Relaxed surfaces of La2Mn3IrSi4 (P-4m2)

Miller indices refer to the conventional cell with roughly a = 4.1 Å, c = 10.5 Å. A slab's termination, or an adsorbate's site, needn't be the most stable one. Unless it was free, the lattice is the bulk crystal's, which may come from another functional.

A (001) slab (2 Ir, 4 La, 6 Mn and 8 Si atoms, net moment 6.1 μB), relaxed in r2SCAN with the first 6 atoms held:
20
Lattice="4.1706 0 0 0 8.3411 0 0 0 26.1007" pbc="T T F"
Si 0 2.085 11.891
Si 0 6.256 11.891
La 2.085 0 13.132
La 2.085 4.171 13.132
Si 0 2.085 14.421
Si 0 6.256 14.421
La 0 2.085 8.038
Si 2.085 0.088 9.064
Si 2.085 4.082 9.064
Mn 2.085 6.256 10.343
Mn 0 4.194 10.479
Mn 0 8.318 10.479
Mn 2.085 2.085 10.551
Mn 2.085 6.256 15.641
Ir 0 4.174 15.682
Ir 0 8.337 15.682
Mn 2.085 2.085 15.781
Si 2.085 4.211 16.96
Si 2.085 8.301 16.96
La 0 6.256 18.001

A (001) slab (1 Ir, 2 La, 3 Mn and 4 Si atoms, net moment 2.9 μB), relaxed in r2SCAN with the first 5 atoms held:
10
Lattice="4.1706 0 0 0 4.1706 0 0 0 24.8109" pbc="T T F"
Mn 0 0 10.476
Mn 2.085 2.085 10.476
Si 2.085 0 11.891
La 0 2.085 13.132
Si 2.085 0 14.421
La 2.085 0 7.998
Si 0 2.085 9.01
Ir 0 0 15.601
Mn 2.085 2.085 15.729
Si 0 2.085 16.783

A (103) slab (4 Ir, 8 La, 12 Mn and 16 Si atoms, net moment 13.2 μB), relaxed in r2SCAN with the first 20 atoms held:
40
Lattice="4.1706 0 0 0 16.3085 0 0 0 25.0029" pbc="T T F"
Ir 0 3.355 10.495
Mn 2.085 11.509 10.495
Si 2.085 9.001 10.747
Si 0 0.931 10.847
La 0 6.606 11.133
La 2.085 14.812 11.195
Si 2.085 4.179 11.481
Si 0 12.417 11.581
Mn 2.085 1.755 11.833
Mn 0 9.909 11.833
Ir 0 0.155 13.17
Mn 2.085 8.31 13.17
Si 2.085 5.802 13.422
Si 0 14.04 13.522
La 0 3.406 13.808
La 2.085 11.613 13.87
Si 2.085 0.979 14.156
Si 0 9.218 14.256
Mn 0 6.71 14.508
Mn 2.085 14.864 14.508
Mn 2.085 14.552 7.983
Si 2.085 12.1 8.093
Si 0 4.054 8.165
Ir 0 6.453 8.286
La 0 9.807 8.419
La 2.085 1.717 8.513
Si 2.085 7.445 8.698
Si 0 15.675 8.842
Mn 2.085 4.906 9.133
Mn 0 13.106 9.1
Ir 0 13.271 15.826
Mn 2.085 5.104 15.901
Si 2.085 2.529 16.14
Si 0 10.799 16.237
La 0 0.159 16.482
La 2.085 8.383 16.55
Si 2.085 14.185 16.8
Si 0 6.097 16.916
Mn 0 3.64 17.005
Mn 2.085 11.814 16.996

A (104) slab (5 Ir, 10 La, 15 Mn and 20 Si atoms, net moment 15.6 μB), relaxed in r2SCAN with the first 15 atoms held:
50
Lattice="4.1706 0 0 0 19.6907 0 0 0 26.8096" pbc="T T F"
Mn 2.085 1.012 12.343
Si 2.085 3.461 12.323
La 0 5.913 12.308
Si 2.085 8.339 12.251
Mn 2.085 10.857 12.343
Mn 0 9.091 13.451
Si 0 11.609 13.542
La 2.085 14.035 13.485
Si 0 16.487 13.47
Ir 0 18.936 13.451
La 0 2.38 14.524
Si 2.085 4.805 14.467
Si 2.085 19.618 14.539
Mn 2.085 7.324 14.558
Mn 2.085 17.169 14.558
Si 2.085 15.256 7.851
La 0 13.084 8.01
Mn 2.085 17.708 8.056
Mn 0 16.149 8.984
Si 0 18.704 9.042
La 2.085 1.384 9.058
Si 0 3.715 9.095
Ir 0 6.075 9.472
Si 2.085 7.082 9.889
Si 2.085 11.824 9.977
Mn 2.085 4.477 10.112
La 0 9.376 10.137
Mn 2.085 14.35 10.187
Si 0 0.284 11.214
Mn 0 12.6 11.243
Ir 0 2.683 11.32
Si 0 15.127 11.339
La 2.085 17.538 11.279
Mn 0 5.531 15.641
Ir 0 15.396 15.637
La 2.085 10.471 15.668
Si 0 12.98 15.694
Si 0 8.036 15.77
Si 2.085 1.167 16.715
Si 2.085 16.094 16.702
La 0 18.471 16.717
Mn 2.085 3.75 16.82
Mn 2.085 13.699 16.769
Mn 0 2.144 17.717
Ir 0 11.768 17.756
Si 0 4.59 17.946
La 2.085 6.886 17.905
Si 0 9.321 17.948
Si 2.085 12.471 18.74
Mn 2.085 10.144 18.876

A (102) slab (8 Ir, 16 La, 24 Mn and 32 Si atoms, net moment 28.3 μB), relaxed in r2SCAN with the first 26 atoms held:
80
Lattice="8.3411 0 0 0 13.3791 0 0 0 28.7087" pbc="T T F"
Ir 0 1.489 12.711
Ir 4.171 1.489 12.711
La 0 4.802 12.686
La 4.171 4.802 12.686
Mn 0 8.179 12.711
Mn 4.171 8.179 12.711
Si 2.085 2.494 13.512
Si 6.256 2.494 13.512
Si 0 12.564 13.541
Si 4.171 12.564 13.541
Mn 2.085 0.189 14.342
Mn 6.256 0.189 14.342
Mn 2.085 6.879 14.342
Mn 6.256 6.879 14.342
La 2.085 10.255 14.367
La 6.256 10.255 14.367
Si 2.085 4.472 15.089
Si 6.256 4.472 15.089
Si 0 7.986 15.224
Si 4.171 7.986 15.224
La 0 2.202 15.947
La 4.171 2.202 15.947
Mn 0 5.579 15.972
Mn 4.171 5.579 15.972
Ir 0 12.268 15.972
Ir 4.171 12.268 15.972
Mn 2.085 12.014 7.997
Mn 6.256 12.066 7.987
La 2.085 2.364 8.12
Si 2.085 9.625 8.631
Si 6.256 9.655 8.624
Si 0.037 13.277 8.66
Si 4.134 13.277 8.66
La 4.178 7.419 9.394
La 8.334 7.419 9.394
Mn 0.005 10.8 9.411
Mn 4.166 10.8 9.411
Ir 0.024 4.02 9.826
Ir 4.147 4.02 9.826
Si 2.085 5.132 9.989
Si 6.256 5.114 10.03
Si 4.177 1.696 10.294
Si 8.335 1.696 10.294
Mn 2.085 2.776 11.128
Mn 6.256 2.79 11.075
Mn 2.085 9.493 11.105
Mn 6.256 9.497 11.098
La 2.085 12.815 11.122
La 6.256 12.823 11.096
Si 2.085 7.077 11.762
Si 6.256 7.08 11.773
Si 4.172 10.588 11.978
Si 8.339 10.588 11.978
Si 0.002 9.974 16.789
Si 4.169 9.974 16.789
Si 2.085 13.307 16.794
Si 6.256 13.3 16.797
Mn 2.085 10.989 17.541
Mn 6.256 10.981 17.545
Mn 6.256 4.301 17.625
La 2.085 7.654 17.594
La 6.256 7.671 17.564
Mn 2.085 4.288 17.654
Si 2.085 1.834 18.403
Si 6.256 1.871 18.453
Si 0.021 5.439 18.505
Si 4.149 5.439 18.505
Mn 0.018 3.05 19.048
Mn 4.153 3.05 19.048
Ir 0.006 9.692 19.183
Ir 4.165 9.692 19.183
La 0.001 12.948 19.224
La 4.17 12.948 19.224
Si 2.085 10.77 19.939
Si 6.256 10.777 19.944
Si 4.184 7.363 20.057
Si 8.328 7.363 20.057
Mn 2.085 8.464 20.623
Mn 6.256 8.505 20.638
La 6.256 5.197 20.679
